Relaxed surfaces of Re7CN2 (P-6m2)

Miller indices refer to the conventional cell with roughly a = 2.8 Å, c = 17.0 Å. A slab's termination, or an adsorbate's site, needn't be the most stable one. Unless it was free, the lattice is the bulk crystal's, which may come from another functional.

A (0001) slab with N2Re3 beyond the crystal's formula (CN4Re10), relaxed in r2SCAN:
15
Lattice="2.8352 0 0 -1.4176 2.4553 0 0 0 38.4746" pbc="T T F"
N 0 1.637 7.471
Re 1.418 0.818 8.562
Re 0 1.637 10.816
Re 1.418 0.818 12.933
N 0 1.637 14.316
Re 1.418 0.818 15.755
Re 0 1.637 17.847
C 1.418 0.818 19.237
Re 0 1.637 20.628
Re 1.418 0.818 22.72
N 0 1.637 24.159
Re 1.418 0.818 25.541
Re 0 1.637 27.658
Re 1.418 0.818 29.913
N 0 1.637 31.004

A (0001) slab with CN2Re4 beyond the crystal's formula (C2N4Re11), relaxed in r2SCAN:
17
Lattice="2.8352 0 0 -1.4176 2.4553 0 0 0 41.2893" pbc="T T F"
N 0 1.637 7.469
Re 1.418 0.818 8.59
Re 0 1.637 10.796
C 1.418 0.818 12.172
Re 0 1.637 13.593
Re 1.418 0.818 15.681
N 0 1.637 17.105
Re 1.418 0.818 18.501
Re 0 1.637 20.645
Re 1.418 0.818 22.788
N 0 1.637 24.184
Re 1.418 0.818 25.608
Re 0 1.637 27.696
C 1.418 0.818 29.118
Re 0 1.637 30.494
Re 1.418 0.818 32.699
N 0 1.637 33.821

A (0001) slab with N2Re6 beyond the crystal's formula (C2N6Re20), relaxed in r2SCAN:
28
Lattice="2.8352 0 0 0 4.9106 0 0 0 38.4746" pbc="T T F"
N 1.418 4.22 7.579
Re 0 3.257 8.573
Re 1.418 0.875 8.679
Re 0 1.584 10.827
Re 1.418 4.112 10.769
Re 1.418 0.798 12.938
Re 0 3.265 12.923
N 0 1.625 14.33
N 1.418 4.077 14.296
Re 1.418 0.802 15.757
Re 0 3.262 15.752
Re 0 1.622 17.848
Re 1.418 4.077 17.846
C 1.418 0.801 19.237
C 0 3.259 19.237
Re 0 1.622 20.627
Re 1.418 4.077 20.628
Re 1.418 0.802 22.718
Re 0 3.262 22.723
N 0 1.625 24.145
N 1.418 4.077 24.179
Re 1.418 0.798 25.536
Re 0 3.265 25.552
Re 0 1.584 27.648
Re 1.418 4.112 27.706
Re 1.418 0.875 29.796
Re 0 3.257 29.902
N 1.418 4.22 30.896
